Relaxed surfaces of Co2Si (Pnma)

Miller indices refer to the conventional cell with roughly a = 4.9 Å, b = 3.7 Å, c = 7.1 Å. A slab's termination, or an adsorbate's site, needn't be the most stable one. Unless it was free, the lattice is the bulk crystal's, which may come from another functional.

A (013) slab (32 Co and 16 Si atoms, net moment 25 μB), relaxed in RPBE:
48
Lattice="4.9327 0 0 0 13.271 0 0 0 20.4004" pbc="T T F"
Si 0.975 1.908 7.055
Co 1.506 4.182 7.087
Si 1.492 8.544 7.055
Co 0.961 10.818 7.087
Co 0.184 6.392 7.176
Co 2.283 13.028 7.176
Co 3.352 2.129 7.285
Si 3.843 4.427 7.285
Co 4.047 8.765 7.285
Si 3.556 11.062 7.285
Co 2.666 6.562 7.39
Co 4.733 13.198 7.39
Co 0.173 3.194 8.99
Co 2.293 9.83 8.99
Co 1.642 1.037 9.121
Si 1.506 5.44 9.064
Co 0.824 7.672 9.121
Si 0.961 12.076 9.064
Si 3.97 1.177 9.296
Si 3.429 7.812 9.296
Co 2.651 3.421 9.362
Co 4.086 5.601 9.351
Co 4.748 10.057 9.362
Co 3.313 12.236 9.351
Co 0.185 0.05 11.038
Co 0.846 4.506 11.05
Co 2.282 6.686 11.038
Co 1.62 11.142 11.05
Si 1.504 2.294 11.104
Si 0.962 8.93 11.104
Co 4.108 2.435 11.28
Si 3.427 4.667 11.336
Co 3.291 9.07 11.28
Si 3.972 11.302 11.336
Co 2.64 0.277 11.411
Co 4.759 6.912 11.411
Co 2.266 3.544 13.011
Co 0.2 10.18 13.011
Co 0.885 1.342 13.115
Si 1.09 5.68 13.115
Co 1.581 7.978 13.115
Si 1.377 12.316 13.115
Co 4.749 3.715 13.224
Co 2.65 10.35 13.224
Si 3.441 1.563 13.346
Co 3.427 5.925 13.314
Si 3.958 8.199 13.346
Co 3.972 12.56 13.314

A (013) slab with H added as an adsorbate (32 Co, 1 H and 16 Si atoms, net moment 24.1 μB), relaxed in RPBE with the first 24 atoms held:
49
Lattice="4.9327 0 0 0 13.271 0 0 0 20.4004" pbc="T T F"
Si 0.975 1.908 5.805
Co 1.506 4.182 5.837
Si 1.492 8.544 5.805
Co 0.961 10.818 5.837
Co 0.184 6.392 5.926
Co 2.283 13.028 5.926
Co 3.352 2.129 6.035
Si 3.843 4.427 6.035
Co 4.047 8.765 6.035
Si 3.556 11.062 6.035
Co 2.666 6.562 6.14
Co 4.733 13.198 6.14
Co 0.173 3.194 7.74
Co 2.293 9.83 7.74
Si 1.506 5.44 7.814
Si 0.961 12.076 7.814
Co 1.642 1.037 7.871
Co 0.824 7.672 7.871
Si 3.97 1.177 8.046
Si 3.429 7.812 8.046
Co 2.651 3.421 8.112
Co 4.086 5.601 8.101
Co 4.748 10.057 8.112
Co 3.313 12.236 8.101
Co 0.185 0.051 9.785
Co 0.851 4.501 9.812
Co 2.279 6.683 9.789
Si 0.961 8.931 9.848
Co 1.622 11.141 9.799
Si 1.517 2.3 9.863
Co 4.118 2.441 10.03
Co 3.291 9.071 10.026
Si 3.425 4.659 10.073
Si 3.977 11.3 10.084
Co 2.636 0.272 10.153
Co 4.752 6.915 10.153
Co 2.263 3.559 11.804
Si 1.037 5.704 11.849
Co 1.588 7.981 11.848
Co 0.198 10.165 11.758
Co 0.892 1.345 11.859
Si 1.377 12.312 11.863
Co 4.739 3.718 12.039
Co 2.653 10.349 11.97
Si 3.435 1.542 12.059
Co 3.372 5.916 12.057
Si 3.96 8.175 12.084
Co 3.978 12.551 12.056
H 3.403 4.392 12.879

A (013) slab with H added as an adsorbate (32 Co, 1 H and 16 Si atoms, net moment 24.4 μB), relaxed in RPBE with the first 24 atoms held:
49
Lattice="4.9327 0 0 0 13.271 0 0 0 20.4004" pbc="T T F"
Si 0.975 1.908 5.805
Co 1.506 4.182 5.837
Si 1.492 8.544 5.805
Co 0.961 10.818 5.837
Co 0.184 6.392 5.926
Co 2.283 13.028 5.926
Co 3.352 2.129 6.035
Si 3.843 4.427 6.035
Co 4.047 8.765 6.035
Si 3.556 11.062 6.035
Co 2.666 6.562 6.14
Co 4.733 13.198 6.14
Co 0.173 3.194 7.74
Co 2.293 9.83 7.74
Si 1.506 5.44 7.814
Si 0.961 12.076 7.814
Co 1.642 1.037 7.871
Co 0.824 7.672 7.871
Si 3.97 1.177 8.046
Si 3.429 7.812 8.046
Co 2.651 3.421 8.112
Co 4.086 5.601 8.101
Co 4.748 10.057 8.112
Co 3.313 12.236 8.101
Co 0.182 0.05 9.784
Co 0.847 4.507 9.799
Co 2.288 6.693 9.791
Si 0.979 8.924 9.846
Co 1.617 11.139 9.797
Si 1.501 2.294 9.853
Co 4.107 2.434 10.029
Co 3.311 9.086 10.026
Si 3.425 4.665 10.083
Si 3.971 11.306 10.1
Co 2.638 0.277 10.155
Co 4.769 6.909 10.157
Co 2.263 3.536 11.757
Co 0.179 10.147 11.776
Si 1.371 12.315 11.846
Co 0.881 1.341 11.862
Si 1.082 5.679 11.868
Co 1.553 7.975 11.883
Co 4.746 3.714 11.972
Co 2.658 10.357 12.026
Si 3.439 1.558 12.094
Co 3.417 5.91 12.06
Si 3.922 8.162 12.059
Co 3.97 12.557 12.061
H 1.405 9.445 12.779

A (013) slab with N added as an adsorbate (32 Co, 1 N and 16 Si atoms, net moment 21.6 μB), relaxed in RPBE with the first 24 atoms held:
49
Lattice="4.9327 0 0 0 13.271 0 0 0 20.4004" pbc="T T F"
Si 0.975 1.908 5.805
Co 1.506 4.182 5.837
Si 1.492 8.544 5.805
Co 0.961 10.818 5.837
Co 0.184 6.392 5.926
Co 2.283 13.028 5.926
Co 3.352 2.129 6.035
Si 3.843 4.427 6.035
Co 4.047 8.765 6.035
Si 3.556 11.062 6.035
Co 2.666 6.562 6.14
Co 4.733 13.198 6.14
Co 0.173 3.194 7.74
Co 2.293 9.83 7.74
Si 1.506 5.44 7.814
Si 0.961 12.076 7.814
Co 1.642 1.037 7.871
Co 0.824 7.672 7.871
Si 3.97 1.177 8.046
Si 3.429 7.812 8.046
Co 2.651 3.421 8.112
Co 4.086 5.601 8.101
Co 4.748 10.057 8.112
Co 3.313 12.236 8.101
Co 0.18 0.054 9.787
Si 1.498 2.287 9.833
Co 0.875 4.494 9.814
Co 2.272 6.687 9.78
Co 1.618 11.149 9.804
Si 0.963 8.934 9.851
Co 4.106 2.457 10.039
Co 3.292 9.075 10.031
Co 2.624 0.266 10.144
Si 3.429 4.658 10.076
Si 3.976 11.302 10.084
Co 4.726 6.927 10.157
Si 1.02 5.772 11.766
Co 0.217 10.183 11.767
Co 0.868 1.406 11.851
Co 2.278 3.6 11.927
Co 1.602 8.008 11.862
Si 1.4 12.352 11.873
Si 3.386 1.492 12.013
Co 2.664 10.374 11.977
Co 4.727 3.799 12.096
Co 3.328 5.907 12.13
Si 3.975 8.199 12.103
Co 4.006 12.545 12.059
N 3.404 4.394 13.066

A (013) slab with N added as an adsorbate (32 Co, 1 N and 16 Si atoms, net moment 21.6 μB), relaxed in RPBE with the first 24 atoms held:
49
Lattice="4.9327 0 0 0 13.271 0 0 0 20.4004" pbc="T T F"
Si 0.975 1.908 5.805
Co 1.506 4.182 5.837
Si 1.492 8.544 5.805
Co 0.961 10.818 5.837
Co 0.184 6.392 5.926
Co 2.283 13.028 5.926
Co 3.352 2.129 6.035
Si 3.843 4.427 6.035
Co 4.047 8.765 6.035
Si 3.556 11.062 6.035
Co 2.666 6.562 6.14
Co 4.733 13.198 6.14
Co 0.173 3.194 7.74
Co 2.293 9.83 7.74
Si 1.506 5.44 7.814
Si 0.961 12.076 7.814
Co 1.642 1.037 7.871
Co 0.824 7.672 7.871
Si 3.97 1.177 8.046
Si 3.429 7.812 8.046
Co 2.651 3.421 8.112
Co 4.086 5.601 8.101
Co 4.748 10.057 8.112
Co 3.313 12.236 8.101
Co 0.188 0.053 9.787
Si 1.495 2.295 9.846
Co 0.848 4.508 9.804
Co 2.297 6.686 9.784
Si 1.003 8.907 9.842
Co 1.602 11.133 9.814
Co 4.101 2.429 10.031
Co 3.328 9.117 10.01
Co 2.646 0.283 10.15
Si 3.418 4.654 10.081
Si 3.973 11.32 10.089
Co 4.788 6.888 10.154
Co 2.259 3.512 11.762
Si 1.448 12.377 11.835
Co 0.865 1.355 11.854
Si 1.056 5.663 11.895
Co 0.158 10.047 11.855
Co 4.736 3.698 11.977
Co 1.549 8.008 11.967
Si 3.886 8.062 11.954
Si 3.43 1.519 12.093
Co 3.386 5.863 12.065
Co 2.597 10.356 12.091
Co 4.039 12.519 12.06
N 1.408 9.479 13.008
